Relaxed point defects in In3AsSe3 (R3m)

Each is one defect in a periodic cell, named by the atoms that it adds and removes. Nearby atoms may have rearranged, and its site needn't be the most stable one. Unless it was free, the lattice is the bulk crystal's, which may come from another functional.

One Se vacancy (As9In27Se26), relaxed in r2SCANh:
62
Lattice="0 0 -10.0927 0 -14.4488 0 -12.513 7.2244 0" pbc="T T T"
In -7.896 -6.877 -10.073
In -6.335 -4.172 -10.073
In -10.529 -3.553 -10.049
As -12.501 -7.215 -7.959
As -4.177 -7.221 -8.033
As -8.344 -0.015 -7.959
Se -2.195 -10.931 -7.472
Se -1.916 -3.701 -7.481
Se -12.486 0.142 -7.472
Se -4.191 0.077 -7.494
Se -6.095 3.51 -7.481
Se -10.505 3.591 -7.494
Se -8.284 -7.044 -7.383
Se -6.384 -3.753 -7.383
Se -10.303 -3.684 -7.4
In -6.128 -8.401 -6.78
In -2.185 -8.371 -6.811
In -4.131 -4.941 -6.78
In -10.497 -8.324 -6.724
In -12.506 -4.962 -6.671
In -6.382 -1.196 -6.724
In -1.967 -1.152 -6.733
In -10.298 -1.137 -6.671
In -8.328 2.279 -6.733
As -12.468 2.41 -4.64
As -4.151 2.368 -4.64
As -8.435 -4.763 -4.518
Se -1.921 -8.524 -4.18
Se -10.296 -8.5 -4.08
Se -6.318 -8.539 -4.118
Se -4.106 -4.708 -4.118
Se -6.129 -1.282 -4.08
Se -2.231 -1.33 -4.106
Se -8.306 2.597 -4.106
Se -0.014 -11.944 -4.037
Se -10.518 -1.24 -4.037
In -6.331 -5.977 -3.743
In -4.085 -9.814 -3.381
In -1.886 -6.004 -3.381
In -6.134 1.272 -3.369
In -12.511 4.676 -3.369
In -2.222 1.204 -3.342
In -10.496 1.323 -3.342
In -10.346 -5.999 -3.239
In -8.32 -2.489 -3.239
As -12.478 -2.428 -1.229
As -8.184 -9.311 -1.146
As -4.37 -2.706 -1.146
Se -4.099 -9.511 -0.768
Se -2.155 -6.144 -0.768
Se -0.032 -2.251 -0.755
Se -6.409 1.153 -0.755
Se -2.066 1.022 -0.724
Se -10.26 1.279 -0.724
Se -10.433 -6.104 -0.622
Se -8.272 -2.362 -0.622
In -1.936 -10.854 -0.007
In -6.332 -10.735 -0.02
In -2.212 -3.598 -0.02
In -4.309 -0.325 -0.016
In -12.423 -0.121 -0.007
In -10.216 3.894 -0.016
